Relaxed point defects in Ga5As3S3 (Pmm2)

Each is one defect in a periodic cell, named by the atoms that it adds and removes. Nearby atoms may have rearranged, and its site needn't be the most stable one. Unless it was free, the lattice is the bulk crystal's, which may come from another functional.

One interstitial H atom (As15Ga25HS15, charge +1), loosely relaxed in r2SCAN+rVV10:
56
Lattice="0 -7.734 5.5349 11.5516 0 0 0 3.867 11.0698" pbc="T T T"
Ga 3.758 -0.012 0.026
Ga 7.8 -0.012 0.023
S 1.813 -0.018 1.287
S 9.743 -0.015 1.289
As 5.78 -0.025 1.39
Ga 1.772 -1.964 2.686
Ga 9.782 -1.962 2.689
Ga 5.777 -1.961 2.825
S 0.002 -1.772 4
As 3.732 -1.962 4.133
As 7.823 -1.959 4.133
Ga 3.775 -3.9 5.555
Ga 7.784 -3.898 5.554
Ga 3.745 -0.052 5.593
Ga 7.811 -0.048 5.59
S 1.828 -3.898 6.805
S 9.731 -3.896 6.806
S 1.805 -0.04 6.85
As 5.78 -3.894 6.939
As 5.78 -0.029 6.937
S 9.75 -0.041 6.851
Ga 1.896 -5.828 8.13
Ga 9.66 -5.824 8.132
Ga 1.808 -1.973 8.203
Ga 9.751 -1.972 8.206
Ga 1.774 1.906 8.235
Ga 9.782 1.906 8.234
Ga 5.776 -5.835 8.372
Ga 5.775 -1.96 8.38
Ga 5.776 1.903 8.377
S 0.003 -5.723 9.475
H 0.001 -4.306 9.5
S 0.005 -2.174 9.515
S 0.002 1.825 9.548
As 3.739 -5.835 9.702
As 7.815 -5.83 9.7
As 3.729 -1.96 9.692
As 7.825 -1.956 9.688
As 3.73 1.91 9.681
As 7.825 1.91 9.678
Ga 3.741 -3.891 11.131
Ga 7.815 -3.885 11.129
Ga 3.739 -0.017 11.122
Ga 7.82 -0.014 11.12
S 1.802 -3.899 12.382
S 9.752 -3.896 12.382
S 1.798 -0.018 12.373
S 9.759 -0.015 12.377
As 5.779 -3.902 12.464
As 5.78 -0.024 12.455
Ga 1.764 -1.95 13.757
Ga 9.79 -1.949 13.76
Ga 5.776 -1.959 13.886
S 0.002 -1.928 15.084
As 3.735 -1.958 15.19
As 7.818 -1.956 15.188

One interstitial H atom (As15Ga25HS15, charge -1), loosely relaxed in r2SCAN+rVV10:
56
Lattice="0 -7.734 5.5349 11.5516 0 0 0 3.867 11.0698" pbc="T T T"
Ga 7.782 -0.004 0.033
Ga 3.691 0.025 0.07
S 1.718 -0.238 1.191
S 9.725 -0.02 1.272
As 5.759 0.008 1.385
Ga 1.768 -1.995 2.661
Ga 9.783 -1.939 2.662
Ga 5.758 -1.92 2.827
S 11.539 -1.99 3.984
As 3.725 -1.96 4.135
As 7.821 -1.935 4.119
Ga 7.823 0.006 5.546
Ga 3.675 -3.91 5.613
Ga 7.781 -3.855 5.579
Ga 3.752 -0.005 5.554
S 1.699 -3.621 6.735
S 9.726 -3.846 6.819
S 9.749 0.001 6.816
S 1.827 0.069 6.826
H 3.329 -5.773 6.862
As 5.751 -3.881 6.924
As 5.794 -0.011 6.9
Ga 2.042 -5.796 7.871
Ga 9.896 -5.807 8.18
Ga 1.75 -1.857 8.191
Ga 9.789 -1.926 8.207
Ga 9.801 1.931 8.199
Ga 1.809 1.962 8.211
Ga 5.774 -1.939 8.347
Ga 5.788 1.922 8.338
Ga 5.809 -5.805 8.394
S 0.238 -5.814 9.28
S 11.543 -1.882 9.541
S 0.017 1.951 9.511
As 7.915 -5.798 9.64
As 3.722 -1.936 9.65
As 3.761 -5.804 9.69
As 7.824 -1.934 9.655
As 7.836 1.935 9.651
As 3.765 1.95 9.663
Ga 3.769 -3.877 11.094
Ga 7.835 -3.873 11.085
Ga 3.757 -0.002 11.077
Ga 7.804 0 11.09
S 1.828 -3.871 12.341
S 1.823 -0.05 12.336
As 5.807 -3.864 12.44
S 9.754 -3.858 12.369
As 5.781 0.012 12.446
S 9.73 -0.01 12.358
Ga 1.787 -1.953 13.706
Ga 9.783 -1.929 13.759
Ga 5.78 -1.929 13.879
S 0.022 -1.945 15.047
As 3.725 -1.943 15.167
As 7.82 -1.926 15.208

One interstitial H atom (As15Ga25HS15, atomic moments summing to 0.6 μB), loosely relaxed in r2SCAN+rVV10:
56
Lattice="0 -7.734 5.5349 11.5516 0 0 0 3.867 11.0698" pbc="T T T"
Ga 3.744 -0.019 0.031
Ga 7.802 -0.023 0.038
S 1.798 -0.032 1.289
S 9.747 -0.031 1.297
As 5.772 -0.021 1.396
Ga 1.765 -1.971 2.669
Ga 9.794 -1.97 2.667
Ga 5.786 -1.956 2.834
S 0.004 -1.795 4.006
As 3.73 -1.961 4.13
As 7.837 -1.963 4.138
Ga 3.759 -3.897 5.562
Ga 7.786 -3.9 5.567
Ga 7.811 -0.051 5.597
Ga 3.735 -0.049 5.592
S 1.812 -3.888 6.808
S 9.732 -3.878 6.813
S 1.792 -0.032 6.845
S 9.756 -0.023 6.846
As 5.773 -3.89 6.945
As 5.772 -0.03 6.942
Ga 1.892 -5.828 8.111
Ga 9.664 -5.822 8.108
Ga 1.798 -1.964 8.186
Ga 9.765 -1.954 8.181
Ga 1.77 1.908 8.215
Ga 9.797 1.914 8.214
Ga 5.786 -5.829 8.383
Ga 5.787 -1.957 8.393
Ga 5.786 1.905 8.387
S 0.005 -5.727 9.479
H 0.003 -4.314 9.491
S 0.005 -2.161 9.521
S 0.008 1.847 9.551
As 3.737 -5.834 9.698
As 7.829 -5.832 9.707
As 3.725 -1.961 9.688
As 7.843 -1.957 9.693
As 3.728 1.907 9.679
As 7.84 1.905 9.683
Ga 3.73 -3.892 11.13
Ga 7.815 -3.887 11.136
Ga 3.728 -0.022 11.124
Ga 7.818 -0.02 11.132
S 1.789 -3.9 12.377
S 9.757 -3.894 12.382
S 1.785 -0.026 12.374
S 9.762 -0.024 12.377
As 5.771 -3.901 12.469
As 5.772 -0.024 12.464
Ga 1.759 -1.955 13.742
Ga 9.799 -1.952 13.739
Ga 5.784 -1.96 13.9
S 0.003 -1.929 15.086
As 3.731 -1.958 15.194
As 7.833 -1.962 15.202
